Relaxed point defects in Sr3Ba5Ca8Si8 (Pm)

Each is one defect in a periodic cell, named by the atoms that it adds and removes. Nearby atoms may have rearranged, and its site needn't be the most stable one. Unless it was free, the lattice is the bulk crystal's, which may come from another functional.

One Si vacancy (Ba10Ca16Si15Sr6, charge +3, atomic moments summing to 0.2 μB), loosely relaxed in r2SCAN+rVV10:
47
Lattice="-8.3373 0 -9.0908 8.3706 0 -9.0923 8.354 -10.0032 -0.0008" pbc="T T T"
Sr 8.007 -7.717 -15.337
Sr -0.146 -2.44 -15.243
Si 10.595 -9.95 -14.6
Si 2.336 -5.001 -14.635
Ca 5.433 -5.003 -14.315
Ca -2.967 -0.016 -14.289
Ca 2.961 -7.537 -12.952
Ca 2.964 -2.46 -12.957
Si 6.114 -7.534 -12.703
Si -2.304 -2.514 -12.704
Si 6.106 -2.466 -12.708
Ba 0.256 -4.984 -12.086
Ba 8.488 -4.981 -12.091
Sr 8.563 -9.975 -12.032
Ba 4.414 -9.98 -10.695
Ba 4.386 -5.005 -10.749
Ba 4.416 -0.009 -10.696
Si 1.891 -7.527 -10.058
Si 10.218 -7.492 -10.09
Si 1.897 -2.491 -10.06
Ca -1.133 -7.521 -9.785
Ca 7.197 -7.516 -9.771
Ca -1.123 -2.493 -9.791
Ca 7.203 -2.489 -9.784
Ca 9.565 -9.99 -8.453
Ca 1.228 -5.001 -8.504
Ca -7.142 -0.011 -8.451
Ca 9.501 -4.989 -8.383
Si 6.528 -9.991 -8.086
Si 6.481 -4.99 -8.1
Si 6.526 -0.012 -8.088
Si -1.697 -4.997 -8.014
Ba 4.103 -7.627 -7.503
Ba -4.411 -2.511 -7.465
Ba 4.091 -2.377 -7.501
Ba 12.309 -7.484 -7.439
Sr 8.179 -7.568 -6.169
Sr -0.341 -2.297 -6.241
Si 2.222 -0.057 -5.501
Ca 5.373 -9.994 -5.195
Ca 5.636 -5.003 -5.228
Ca 2.992 -7.627 -3.772
Ca 2.982 -2.383 -3.771
Si 6.048 -7.491 -3.617
Sr 0.193 -0.045 -2.937
Ba 4.44 -5.005 -1.47
Si 1.847 -2.526 -1.009

One Ba vacancy (Ba9Ca16Si16Sr6, charge -2), relaxed in r2SCAN+rVV10:
47
Lattice="-8.3373 0 -9.0908 8.3706 0 -9.0923 8.354 -10.0032 -0.0008" pbc="T T T"
Sr -0.15 -2.444 -15.334
Sr 8.199 -7.485 -15.226
Si 2.313 -5.007 -14.678
Si 10.634 -9.926 -14.535
Ca 5.403 -9.936 -14.371
Ca 5.418 -5.004 -14.307
Ca 2.939 -7.519 -13.023
Ca 2.941 -2.479 -13.021
Si -2.144 -2.364 -12.813
Si 6.069 -7.498 -12.687
Si 6.059 -2.502 -12.687
Ba 0.178 -4.985 -12.102
Sr 8.555 -9.998 -12.029
Ba 8.569 -4.986 -12.032
Ba 4.346 -9.973 -10.749
Ba 4.39 -5.002 -10.702
Ba 4.359 -0.031 -10.747
Si 1.873 -7.491 -10.081
Si 1.872 -2.527 -10.086
Si 10.093 -7.635 -10.041
Ca 7.144 -7.534 -9.759
Ca -1.248 -7.375 -9.829
Ca -1.247 -2.622 -9.832
Ca 7.15 -2.476 -9.766
Ca 9.58 -4.996 -8.507
Ca 1.174 -9.926 -8.398
Ca 1.206 -4.998 -8.399
Ca 1.181 -0.077 -8.396
Si -1.857 -0.067 -8.151
Si 14.851 -9.922 -8.15
Si 6.536 -4.99 -8.07
Si -1.72 -4.987 -7.951
Ba 12.383 -7.358 -7.668
Ba -4.332 -2.63 -7.654
Ba 3.995 -7.491 -7.353
Ba 3.992 -2.513 -7.351
Sr 8.18 -7.574 -6.25
Sr -0.163 -2.532 -6.127
Si 2.343 -5.005 -5.515
Si 2.252 -0.081 -5.435
Ca -2.957 -0.066 -5.276
Ca 5.48 -5.008 -5.067
Si 6.21 -7.634 -3.711
Ca 3.112 -7.314 -3.63
Ca 3.11 -2.69 -3.626
Sr 0.184 -0.012 -2.934
Si 1.722 -2.381 -0.942

One Sr vacancy (Ba10Ca16Si16Sr5, charge -2), relaxed in r2SCAN+rVV10:
47
Lattice="-8.3373 0 -9.0908 8.3706 0 -9.0923 8.354 -10.0032 -0.0008" pbc="T T T"
Sr -0.151 -2.413 -15.279
Sr 8.194 -7.539 -15.236
Si 10.602 -9.964 -14.592
Si 2.497 -4.887 -14.563
Ca 5.502 -4.984 -14.333
Ca -2.885 -0.026 -14.31
Ca 2.914 -7.519 -13.074
Ca 2.999 -2.385 -12.954
Si -2.22 -2.557 -12.761
Si 6.152 -2.393 -12.768
Si 6.107 -7.523 -12.685
Ba 0.188 -5.094 -12.213
Sr 8.58 -9.973 -11.92
Ba 8.552 -5.022 -11.948
Ba 4.366 -4.959 -10.826
Ba -4.004 -0.048 -10.83
Ba 12.724 -9.982 -10.676
Si 1.891 -7.536 -10.13
Si 10.184 -7.537 -10.055
Si 1.862 -2.433 -10.038
Ca -1.137 -2.554 -9.819
Ca 7.225 -2.436 -9.82
Ca -1.13 -7.517 -9.744
Ca 7.134 -7.52 -9.62
Ca -7.126 -0.003 -8.459
Ca 1.221 -4.997 -8.438
Ca 9.399 -9.81 -8.155
Si 6.41 -4.868 -8.238
Si -1.948 -0.124 -8.237
Si 14.928 -9.976 -8.07
Ca 9.396 -5.198 -8.137
Si -1.769 -5.021 -8.082
Ba 3.994 -7.507 -7.509
Ba 12.355 -7.502 -7.444
Ba -4.353 -2.495 -7.445
Ba 4 -2.487 -7.45
Sr -0.158 -2.553 -6.189
Si 2.313 -5.054 -5.535
Si 2.392 -0.125 -5.434
Ca 5.564 -9.857 -5.3
Ca 5.543 -5.137 -5.304
Ca 2.96 -7.525 -3.864
Ca 2.97 -2.588 -3.854
Si 5.974 -7.521 -3.431
Sr 8.537 -9.9 -3.101
Ba 4.36 -5.04 -1.574
Si 1.864 -2.558 -0.926

One Ca vacancy (Ba10Ca15Si16Sr6, charge -2), relaxed in r2SCAN+rVV10:
47
Lattice="-8.3373 0 -9.0908 8.3706 0 -9.0923 8.354 -10.0032 -0.0008" pbc="T T T"
Sr 8.279 -7.543 -15.242
Sr -0.165 -2.453 -15.243
Si 2.358 -5.036 -14.583
Si 2.227 -0.136 -14.626
Ca 5.456 -9.992 -14.306
Ca 5.475 -5.024 -14.317
Ca 2.977 -2.525 -12.97
Ca 2.945 -7.51 -12.908
Si 6.138 -7.527 -12.685
Si -2.267 -2.473 -12.738
Si 6.103 -2.49 -12.731
Ba 8.704 -5.158 -12.065
Ba 0.184 -4.976 -12.066
Sr 8.676 -9.89 -12.034
Ba 12.564 -9.712 -10.982
Ba 4.373 -9.989 -10.676
Ba 4.403 -5.026 -10.657
Si 1.855 -2.45 -10.112
Si 1.962 -7.52 -9.955
Si 10.125 -7.525 -9.831
Ca -1.194 -2.499 -9.827
Ca 7.176 -2.483 -9.841
Ca -1.087 -7.514 -9.749
Ca 7.123 -7.519 -9.664
Ca 9.532 -4.968 -8.354
Ca 1.188 -4.939 -8.404
Ca -7.154 -0.052 -8.422
Ca 1.172 -0.034 -8.368
Si -1.848 -5.006 -8.154
Si 14.869 -9.977 -8.141
Si 6.525 -4.943 -8.083
Si -1.854 -0.038 -8.072
Ba -4.353 -2.571 -7.498
Ba 4.003 -2.426 -7.522
Ba 12.359 -7.497 -7.416
Ba 3.852 -7.507 -7.033
Sr 8.222 -7.534 -6.212
Sr -0.171 -2.515 -6.142
Si 2.291 -4.83 -5.597
Si 10.619 -9.969 -5.457
Ca 5.426 -4.975 -5.264
Ca -2.941 -0.028 -5.243
Ca 2.956 -2.438 -3.885
Si 6.307 -7.529 -3.652
Sr 8.519 -9.995 -2.971
Ba 4.219 -5.29 -1.894
Si 1.849 -2.528 -1.007

One interstitial Si atom (Ba10Ca16Si17Sr6, charge +4), loosely relaxed in r2SCAN+rVV10:
49
Lattice="-8.3373 0 -9.0908 8.3706 0 -9.0923 8.354 -10.0032 -0.0008" pbc="T T T"
Sr 8.154 -7.529 -15.227
Sr -0.191 -2.48 -15.221
Si 2.333 -4.979 -14.697
Si 10.578 -9.992 -14.643
Ca 5.443 -4.989 -14.386
Ca 5.469 -10 -14.298
Ca 3.075 -7.411 -12.986
Ca 2.927 -2.503 -13.021
Si 6.183 -7.495 -12.676
Si -2.179 -2.489 -12.674
Si 5.985 -2.519 -12.745
Sr 8.66 -9.999 -12.063
Ba 0.202 -4.999 -12.102
Ba 8.541 -4.976 -12.112
Ba 4.495 -4.955 -10.786
Ba 5.032 -9.991 -10.672
Ba 12.572 -10.002 -10.709
Si 1.864 -7.874 -10.335
Si 10.299 -7.478 -10.039
Si 1.95 -2.526 -10.036
Ca -1.224 -7.54 -9.776
Ca 7.151 -2.458 -9.776
Ca 7.343 -7.45 -9.711
Ca -1.008 -2.554 -9.714
Ca 1.113 -9.994 -8.385
Ca 9.637 -9.995 -8.364
Ca 1.22 -5.019 -8.388
Ca 9.578 -4.968 -8.402
Si 14.8 -9.996 -8.115
Si -1.759 -5.041 -8.13
Si 6.609 -4.94 -8.131
Si 6.726 -9.983 -7.932
Ba 4.036 -7.517 -7.577
Ba -4.322 -2.454 -7.553
Ba 12.426 -7.411 -7.465
Ba 4.053 -2.578 -7.462
Sr 8.158 -7.469 -6.112
Sr -0.186 -2.519 -6.105
Si 2.33 -5.021 -5.596
Ca 5.221 -9.977 -5.317
Ca 5.439 -5 -5.289
Si 10.475 -9.998 -4.903
Ca 2.925 -7.479 -3.918
Ca 3.066 -2.582 -3.895
Si 5.977 -7.463 -3.651
Sr 7.679 -9.994 -3.097
Si 10.431 -9.993 -2.413
Ba 4.473 -5.027 -1.685
Si 1.87 -2.104 -1.23

One interstitial Si atom (Ba10Ca16Si17Sr6, charge -2), loosely relaxed in r2SCAN+rVV10:
49
Lattice="-8.3373 0 -9.0908 8.3706 0 -9.0923 8.354 -10.0032 -0.0008" pbc="T T T"
Ba 3.811 -2.803 -16.229
Sr 8.241 -7.683 -15.275
Sr -0.335 -2.342 -15.258
Si 1.335 -4.844 -15.038
Si 10.621 -9.996 -14.547
Ca -2.948 0 -14.305
Ca 5.914 -5.029 -14.21
Si 3.163 -5.123 -13.713
Ca 2.968 -2.394 -12.811
Ca 3.122 -7.76 -12.669
Si 6.274 -7.652 -12.681
Si 6.211 -2.377 -12.7
Si -2.286 -2.454 -12.627
Ba 8.64 -4.995 -12.058
Ba 0.31 -5.012 -11.98
Sr 0.22 -0.014 -11.981
Ba 4.411 -5.018 -10.801
Ba 12.745 -9.887 -10.619
Ba -3.936 -0.176 -10.535
Si 10.214 -7.533 -10.091
Si 1.861 -2.453 -9.966
Si 1.844 -7.577 -9.934
Ca 7.138 -7.541 -9.783
Ca 7.136 -2.469 -9.806
Ca -1.182 -7.507 -9.698
Ca -1.15 -2.507 -9.7
Ca 9.288 -4.99 -8.68
Ca 9.607 -9.939 -8.375
Ca -7.112 -0.082 -8.399
Ca 1.198 -5.001 -8.305
Si 6.353 -4.971 -8.175
Si 14.9 -9.985 -8.066
Si -1.809 -4.987 -8.077
Si 6.577 -10 -8.046
Ba 3.997 -2.543 -7.453
Ba 4.023 -7.473 -7.439
Ba 12.181 -7.22 -7.148
Sr -0.152 -2.346 -6.182
Sr 8.092 -7.561 -6.149
Si 2.365 -5.003 -5.487
Si 10.586 -9.98 -5.444
Ca 5.628 -4.993 -5.203
Ca -2.97 -0.008 -5.227
Ca 2.976 -7.518 -3.858
Ca 2.965 -2.458 -3.869
Si 6.077 -7.534 -3.562
Sr 8.516 -9.979 -2.902
Ba 4.39 -5.002 -1.605
Si 1.862 -2.495 -1.014

One interstitial Si atom (Ba10Ca16Si17Sr6, charge +3, atomic moments summing to 0.4 μB), loosely relaxed in r2SCAN+rVV10:
49
Lattice="-8.3373 0 -9.0908 8.3706 0 -9.0923 8.354 -10.0032 -0.0008" pbc="T T T"
Sr 8.15 -7.534 -15.234
Sr -0.198 -2.469 -15.228
Si 2.332 -4.989 -14.687
Si 10.572 -9.993 -14.634
Ca 5.441 -4.989 -14.379
Ca 5.441 -9.998 -14.291
Ca 3.08 -7.459 -12.988
Ca 2.92 -2.509 -13.008
Si 6.193 -7.493 -12.685
Si -2.167 -2.491 -12.692
Si 5.984 -2.512 -12.74
Sr 8.661 -10.001 -12.068
Ba 0.196 -5.01 -12.11
Ba 8.544 -4.948 -12.109
Ba 4.492 -4.968 -10.783
Ba -3.3 -0.003 -10.663
Ba 4.232 -0.008 -10.702
Si 1.877 -7.847 -10.315
Si 10.292 -7.48 -10.032
Si 1.94 -2.528 -10.028
Ca -1.219 -7.547 -9.779
Ca 7.147 -2.45 -9.783
Ca 7.337 -7.439 -9.717
Ca -1.015 -2.56 -9.726
Ca 1.111 -9.987 -8.398
Ca 1.22 -5.047 -8.402
Ca 9.567 -4.946 -8.404
Ca 9.624 -9.995 -8.329
Si 14.797 -9.997 -8.105
Si -1.767 -5.038 -8.128
Si 6.594 -4.939 -8.133
Si 6.719 -9.989 -7.908
Ba 4.041 -7.527 -7.563
Ba 12.41 -7.422 -7.454
Ba 4.039 -2.565 -7.456
Ba -4.328 -2.45 -7.538
Sr 8.159 -7.482 -6.121
Sr -0.198 -2.508 -6.114
Si 2.329 -5.012 -5.591
Ca 5.217 -9.982 -5.294
Ca 5.437 -5.001 -5.282
Si 10.432 -9.997 -5.027
Ca 2.92 -7.475 -3.91
Ca 3.067 -2.534 -3.887
Si 5.975 -7.465 -3.643
Sr 7.751 -9.993 -3.145
Si 10.519 -9.994 -2.432
Ba 4.47 -5.002 -1.681
Si 1.885 -2.129 -1.2

One interstitial Si atom (Ba10Ca16Si17Sr6, charge -1, atomic moments summing to 0.3 μB), relaxed in r2SCAN+rVV10:
49
Lattice="-8.3373 0 -9.0908 8.3706 0 -9.0923 8.354 -10.0032 -0.0008" pbc="T T T"
Ba 3.844 -2.786 -16.283
Sr 8.245 -7.693 -15.275
Sr -0.346 -2.321 -15.264
Si 1.31 -4.817 -14.996
Si 2.251 -0.024 -14.536
Ca 5.393 -9.991 -14.298
Ca 5.948 -5.028 -14.232
Si 3.157 -5.125 -13.753
Ca 2.977 -2.384 -12.794
Ca 3.104 -7.751 -12.658
Si 6.249 -7.624 -12.68
Si 6.18 -2.407 -12.701
Si -2.28 -2.445 -12.635
Ba 8.643 -4.996 -12.058
Sr 0.197 -0.016 -11.982
Ba 0.294 -5.028 -11.944
Ba 4.414 -4.987 -10.765
Ba 12.743 -9.9 -10.606
Ba -3.935 -0.165 -10.532
Si 10.223 -7.523 -10.074
Si 1.869 -2.459 -9.97
Si 1.85 -7.575 -9.931
Ca 7.144 -7.54 -9.774
Ca 7.14 -2.467 -9.805
Ca -1.175 -7.515 -9.7
Ca -1.149 -2.505 -9.704
Ca 9.299 -4.975 -8.683
Ca 9.6 -9.945 -8.385
Ca -7.11 -0.073 -8.4
Ca 1.198 -5.001 -8.3
Si 6.375 -4.992 -8.165
Si 14.891 -9.984 -8.061
Si -1.812 -4.994 -8.091
Si -1.781 -0.002 -8.038
Ba 4.019 -7.471 -7.431
Ba 3.992 -2.54 -7.435
Ba 12.233 -7.271 -7.226
Sr -0.149 -2.335 -6.17
Sr 8.093 -7.581 -6.141
Si 2.369 -5.005 -5.484
Si 10.583 -9.962 -5.448
Ca 5.637 -4.996 -5.2
Ca -2.977 -0.017 -5.225
Ca 2.967 -7.531 -3.856
Ca 2.96 -2.45 -3.867
Si 6.076 -7.55 -3.562
Sr 8.513 -9.984 -2.913
Ba 4.402 -4.993 -1.636
Si 1.855 -2.487 -1.015

One interstitial Ba atom (Ba11Ca16Si16Sr6, charge +2), relaxed in r2SCAN+rVV10:
49
Lattice="-8.3373 0 -9.0908 8.3706 0 -9.0923 8.354 -10.0032 -0.0008" pbc="T T T"
Sr 8.249 -7.017 -15.436
Si 2.309 -5.041 -14.638
Si 2.438 -0.008 -14.548
Ca 5.377 -4.977 -14.327
Ba -0.649 -0.002 -14.306
Ca 2.982 -2.505 -12.964
Ca 2.841 -7.482 -12.918
Si 6.063 -7.567 -12.821
Si -2.282 -2.431 -12.819
Si 6.105 -2.512 -12.693
Ba 8.514 -5.023 -12.051
Ba 0.159 -4.939 -12.036
Sr 0.597 -0.013 -11.477
Ba 12.806 -9.995 -10.771
Ba 4.43 -5.022 -10.741
Ba -3.963 -0.005 -10.723
Si 10.282 -7.567 -10.048
Si 1.869 -7.501 -10.031
Si 1.939 -2.455 -10.041
Ca -1.13 -7.49 -9.788
Ca 7.181 -7.545 -9.798
Ca -1.155 -2.459 -9.79
Ca 7.222 -2.523 -9.78
Ca 9.629 -5.115 -8.505
Ca 1.28 -4.892 -8.493
Ca 1.222 -10 -8.419
Si 6.58 -9.997 -8.16
Ca 9.639 -9.995 -8.212
Si 14.842 -9.982 -8.105
Si 6.56 -5.056 -8.127
Si -1.792 -4.936 -8.133
Ba 4.022 -7.54 -7.463
Ba 12.439 -7.413 -7.494
Ba 4.079 -2.572 -7.485
Ba -4.335 -2.465 -7.471
Sr 8.281 -2.997 -6.335
Sr 8.135 -7.501 -6.173
Sr -0.207 -2.506 -6.169
Si 2.297 -4.977 -5.552
Si 1.977 -0.01 -5.359
Ca 13.143 -9.999 -5.274
Ca 5.372 -5.027 -5.244
Ca -2.814 -0.001 -5.244
Ca 2.961 -7.496 -3.884
Ca 2.83 -2.521 -3.832
Si 6.095 -7.492 -3.605
Sr 0.134 -0.004 -2.872
Ba 4.415 -4.981 -1.65
Si 1.852 -2.518 -0.938

One interstitial Sr atom (Ba10Ca16Si16Sr7, charge +2), relaxed in r2SCAN+rVV10:
49
Lattice="-8.3373 0 -9.0908 8.3706 0 -9.0923 8.354 -10.0032 -0.0008" pbc="T T T"
Sr 8.247 -7.018 -15.432
Si 2.315 -5.042 -14.633
Si 2.35 -0.006 -14.537
Sr 7.709 -10.001 -14.331
Ca 5.381 -4.972 -14.33
Ca 2.961 -2.501 -12.969
Si 6.12 -7.596 -12.852
Ca 2.862 -7.491 -12.925
Si -2.228 -2.398 -12.85
Si 6.093 -2.505 -12.688
Ba 0.16 -4.954 -12.044
Ba 8.518 -5.008 -12.046
Sr 0.561 -0.01 -11.519
Ba 12.827 -9.995 -10.737
Ba 4.438 -5.023 -10.744
Ba -3.937 -0.001 -10.749
Si 10.285 -7.576 -10.043
Si 1.873 -7.5 -10.038
Si 1.939 -2.444 -10.043
Ca -1.127 -7.499 -9.779
Ca 7.187 -7.544 -9.796
Ca -1.153 -2.461 -9.791
Ca 7.23 -2.515 -9.776
Ca 9.632 -5.12 -8.498
Ca 1.285 -4.882 -8.489
Ca 1.217 -10 -8.408
Ca 9.624 -9.998 -8.224
Si 6.564 -9.996 -8.144
Si 14.874 -9.985 -8.053
Si 6.559 -5.058 -8.133
Si -1.791 -4.933 -8.136
Ba 4.024 -7.513 -7.471
Ba 12.442 -7.42 -7.478
Ba 4.083 -2.574 -7.474
Ba -4.334 -2.486 -7.467
Sr 8.265 -2.997 -6.326
Sr 8.128 -7.516 -6.167
Sr -0.215 -2.492 -6.163
Si 2.301 -4.974 -5.546
Si 2.005 -0.008 -5.374
Ca 4.83 -0.001 -5.271
Ca 5.376 -5.032 -5.243
Ca -2.863 -0.001 -5.226
Ca 2.941 -7.499 -3.881
Ca 2.849 -2.512 -3.84
Si 6.084 -7.498 -3.599
Sr 0.135 0 -2.891
Ba 4.42 -4.991 -1.659
Si 1.863 -2.52 -0.944

One interstitial Ca atom (Ba10Ca17Si16Sr6, charge +2), relaxed in r2SCAN+rVV10:
49
Lattice="-8.3373 0 -9.0908 8.3706 0 -9.0923 8.354 -10.0032 -0.0008" pbc="T T T"
Sr 8.252 -7.037 -15.419
Si 2.327 -5.042 -14.626
Si 2.264 -0.006 -14.535
Ca 7.728 -10 -14.406
Ca -3.458 -0.002 -14.354
Ca 5.395 -4.978 -14.328
Ca 2.944 -2.493 -12.964
Si 6.178 -7.632 -12.875
Ca 2.882 -7.5 -12.933
Si -2.17 -2.358 -12.873
Si 6.082 -2.494 -12.686
Ba 0.168 -4.97 -12.049
Ba 8.524 -4.995 -12.048
Sr 0.5 -0.008 -11.578
Ba 4.443 -5.014 -10.753
Ba -3.926 -0.004 -10.752
Ba 12.813 -9.998 -10.708
Si 10.28 -7.574 -10.043
Si 1.882 -7.499 -10.046
Si 1.93 -2.444 -10.044
Ca -1.12 -7.504 -9.773
Ca 7.194 -7.536 -9.789
Ca -1.155 -2.468 -9.785
Ca 7.238 -2.511 -9.771
Ca 9.627 -5.118 -8.486
Ca 1.279 -4.882 -8.478
Ca 1.22 -10.001 -8.406
Ca 9.614 -9.999 -8.247
Si 6.551 -9.994 -8.13
Si 6.555 -5.051 -8.133
Si -1.796 -4.941 -8.135
Si 14.901 -9.986 -8.015
Ba 4.019 -7.507 -7.472
Ba 12.433 -7.436 -7.466
Ba 4.075 -2.561 -7.464
Ba -4.337 -2.493 -7.47
Sr 8.263 -2.977 -6.311
Sr 8.125 -7.525 -6.164
Sr -0.222 -2.481 -6.161
Si 2.314 -4.972 -5.539
Si 2.03 -0.007 -5.389
Ca 5.391 -5.025 -5.241
Ca -2.911 -0.001 -5.218
Ca 2.922 -7.509 -3.875
Ca 2.87 -2.5 -3.846
Si 6.072 -7.507 -3.595
Sr 0.143 -0.001 -2.901
Ba 4.422 -4.999 -1.663
Si 1.873 -2.523 -0.953

Si in place of one Ba atom (Ba9Ca16Si17Sr6, charge +2), relaxed in r2SCAN+rVV10:
48
Lattice="-8.3373 0 -9.0908 8.3706 0 -9.0923 8.354 -10.0032 -0.0008" pbc="T T T"
Sr 7.935 -7.526 -15.285
Sr -0.291 -2.583 -15.317
Si 10.648 -9.632 -14.762
Si 2.342 -4.984 -14.615
Ca 5.393 -4.979 -14.246
Ca -2.952 -0.012 -14.223
Ca 3.028 -2.418 -13.011
Ca 2.961 -7.516 -12.932
Si -2.274 -2.581 -12.793
Si 6.072 -2.366 -12.818
Si 6.021 -7.512 -12.598
Ba 8.534 -5.079 -12.072
Ba 0.167 -4.886 -12.116
Sr 8.528 -9.844 -11.991
Ba 4.516 -0.002 -10.764
Ba 4.381 -9.934 -10.5
Ba 4.386 -5.061 -10.507
Si 1.956 -2.471 -10.153
Si 10.219 -7.519 -10.09
Ca -1.088 -2.489 -9.869
Ca 7.24 -2.482 -9.855
Ca -1.038 -7.533 -9.728
Ca 7.089 -7.496 -9.591
Si 2.082 -7.491 -9.355
Ca 9.641 -4.963 -8.463
Ca 1.299 -0.019 -8.464
Ca 1.198 -4.867 -8.37
Ca -7.165 -0.125 -8.392
Si 6.7 -4.865 -8.167
Si -1.645 -0.114 -8.176
Si -1.796 -4.994 -8.079
Si 6.547 -0.003 -8.068
Ba 12.362 -7.493 -7.491
Ba -4.244 -2.561 -7.506
Ba 4.095 -2.449 -7.472
Si 2.628 -7.517 -6.988
Sr -0.316 -2.369 -6.251
Sr 8.35 -7.529 -6.188
Si 2.344 -5.417 -5.703
Ca 5.367 -9.647 -5.565
Ca 5.388 -5.387 -5.566
Si 2.282 -0.025 -5.473
Ca 3.025 -2.515 -3.873
Ca 3.065 -7.527 -3.776
Si 6.31 -7.537 -3.552
Sr 0.112 -0.155 -3.094
Ba 4.525 -5.018 -1.676
Si 1.909 -2.493 -1.063

Si in place of one Ba atom (Ba9Ca16Si17Sr6, charge -2), relaxed in r2SCAN+rVV10:
48
Lattice="-8.3373 0 -9.0908 8.3706 0 -9.0923 8.354 -10.0032 -0.0008" pbc="T T T"
Sr 8.305 -7.499 -15.277
Sr -0.159 -2.3 -15.269
Si 10.626 -9.928 -14.564
Si 2.38 -5.007 -14.549
Ca 5.374 -9.899 -14.441
Ca 5.496 -5.002 -14.274
Ca 2.949 -7.551 -13.042
Ca 2.954 -2.445 -13.042
Si -2.101 -2.327 -12.815
Si 6.094 -7.533 -12.71
Si 6.077 -2.472 -12.701
Ba 8.541 -4.986 -12.182
Sr 8.559 -9.921 -12.07
Ba 0.179 -4.983 -12.096
Ba 4.423 -9.992 -10.816
Ba 12.799 -10.001 -10.824
Ba 4.335 -5.012 -10.747
Si 11.332 -5.012 -10.285
Si 1.924 -7.589 -10.084
Si 1.927 -2.43 -10.102
Si 10.094 -7.264 -10.023
Ca 7.096 -7.451 -9.753
Ca -1.141 -7.426 -9.838
Ca -1.149 -2.575 -9.835
Ca 7.095 -2.566 -9.753
Ca 1.293 -4.997 -8.461
Ca 9.652 -9.932 -8.448
Ca -7.069 -0.068 -8.433
Si 14.942 -9.958 -8.198
Si -1.758 -0.04 -8.206
Si 6.409 -4.997 -8.064
Ca 9.36 -5.012 -8.121
Si -1.562 -4.994 -7.908
Ba 12.483 -7.143 -7.759
Ba -4.264 -2.875 -7.76
Ba 3.986 -7.499 -7.321
Ba 3.984 -2.511 -7.321
Sr 8.173 -7.732 -6.184
Sr -0.048 -2.519 -6.181
Si 2.402 -5.005 -5.642
Si 2.239 -0.083 -5.454
Ca -2.987 -0.12 -5.36
Ca 5.572 -5.013 -5.119
Si 6.246 -7.68 -3.715
Ca 3.206 -7.077 -3.552
Ca 3.217 -2.944 -3.554
Sr 0.191 -0.104 -2.96
Si 1.702 -2.736 -0.954

Si in place of one Ba atom (Ba9Ca16Si17Sr6, charge -4), relaxed in r2SCAN+rVV10:
48
Lattice="-8.3373 0 -9.0908 8.3706 0 -9.0923 8.354 -10.0032 -0.0008" pbc="T T T"
Sr -0.087 -2.445 -15.447
Sr 8.375 -7.465 -15.084
Si 2.339 -5.122 -14.657
Si 2.265 -0.107 -14.625
Ca 5.464 -9.907 -14.461
Ca 5.483 -5.09 -14.27
Ca 2.993 -7.61 -13.019
Ca 2.964 -2.569 -13.027
Si -2.028 -2.351 -13.008
Si 6.104 -7.561 -12.689
Si 6.081 -2.527 -12.746
Ba 0.231 -4.99 -12.107
Sr 0.211 -0.088 -12.059
Ba 8.668 -4.938 -12.001
Ba 12.59 -9.964 -10.903
Ba 4.396 -5.121 -10.705
Ba -4.057 -0.186 -10.698
Si 1.946 -7.535 -10.063
Si 1.916 -2.586 -10.148
Si 10.014 -7.768 -10.032
Ca -1.72 -2.916 -9.933
Ca 7.1 -7.628 -9.776
Ca -1.137 -7.438 -9.798
Ca 7.038 -2.517 -9.813
Ca 9.619 -5.042 -8.536
Ca 1.122 -0.201 -8.456
Ca 1.15 -9.925 -8.404
Ca 1.276 -5.014 -8.432
Si 14.828 -9.959 -8.274
Si 6.553 -5.045 -8.144
Si -1.885 -0.161 -8.136
Ba 12.402 -7.188 -7.805
Si -1.576 -5.113 -7.845
Ba -4.37 -2.636 -7.459
Ba 4.013 -2.495 -7.409
Ba 3.973 -7.56 -7.154
Sr 8.276 -7.639 -6.295
Sr -0.159 -2.601 -6.193
Si 2.419 -4.994 -5.565
Si 2.24 -0.096 -5.485
Ca -2.957 -0.084 -5.265
Ca 5.617 -4.978 -5.242
Ca 3.205 -2.676 -3.793
Si 6.271 -7.589 -3.713
Sr 0.175 -0.054 -2.956
Ca 3.506 -6.436 -2.916
Si 3.473 -3.913 -1.165
Si 1.627 -2.372 -0.959

Si in place of one Ba atom (Ba9Ca16Si17Sr6, charge -6), relaxed in r2SCAN+rVV10:
48
Lattice="-8.3373 0 -9.0908 8.3706 0 -9.0923 8.354 -10.0032 -0.0008" pbc="T T T"
Sr -0.237 -2.468 -15.582
Sr 8.187 -7.443 -15.002
Si 2.29 -5.012 -14.567
Si 10.494 -9.916 -14.465
Ca -3.109 -0.175 -14.306
Ca 5.927 -5.013 -13.881
Ca 2.877 -7.539 -12.922
Si 9.021 -5.01 -12.935
Ca 2.875 -2.476 -12.923
Ca 11.059 -7.386 -12.796
Si 5.838 -2.222 -12.776
Si 5.832 -7.791 -12.739
Si -2.274 -2.56 -12.701
Ba 0.142 -4.975 -12.082
Sr 0.064 -0.163 -12.011
Ca 7.782 -3.224 -10.737
Ba 4.419 -9.923 -10.582
Ca 7.716 -6.867 -10.616
Ba 4.423 -0.091 -10.598
Ba 4.379 -5.035 -10.535
Si 1.754 -7.489 -10.086
Si 1.777 -2.503 -10.082
Si 10.479 -7.696 -9.764
Ca -1.259 -7.454 -9.665
Ca -1.249 -2.539 -9.663
Ca 1.163 -4.993 -8.373
Ca 9.73 -4.992 -8.426
Ca 1.156 -9.897 -8.342
Ca 1.183 -0.1 -8.342
Si 6.71 -5.005 -8.194
Si 14.878 -9.911 -7.991
Si -1.865 -4.982 -7.994
Si -1.814 -0.057 -8.02
Ba 3.995 -7.37 -7.62
Ba 3.995 -2.627 -7.568
Ba 12.474 -7.442 -7.181
Ba -4.262 -2.5 -7.176
Sr 8.127 -7.534 -6.475
Sr -0.185 -2.562 -5.939
Si 2.406 -5.002 -5.602
Si 2.104 -0.092 -5.363
Ca 5.441 -5.009 -5.295
Ca 5.26 -9.805 -5.225
Ca 2.681 -2.612 -3.727
Si 6.067 -7.439 -3.588
Sr 8.403 -9.855 -2.896
Ba 4.2 -4.973 -1.692
Si 2.093 -2.316 -0.667
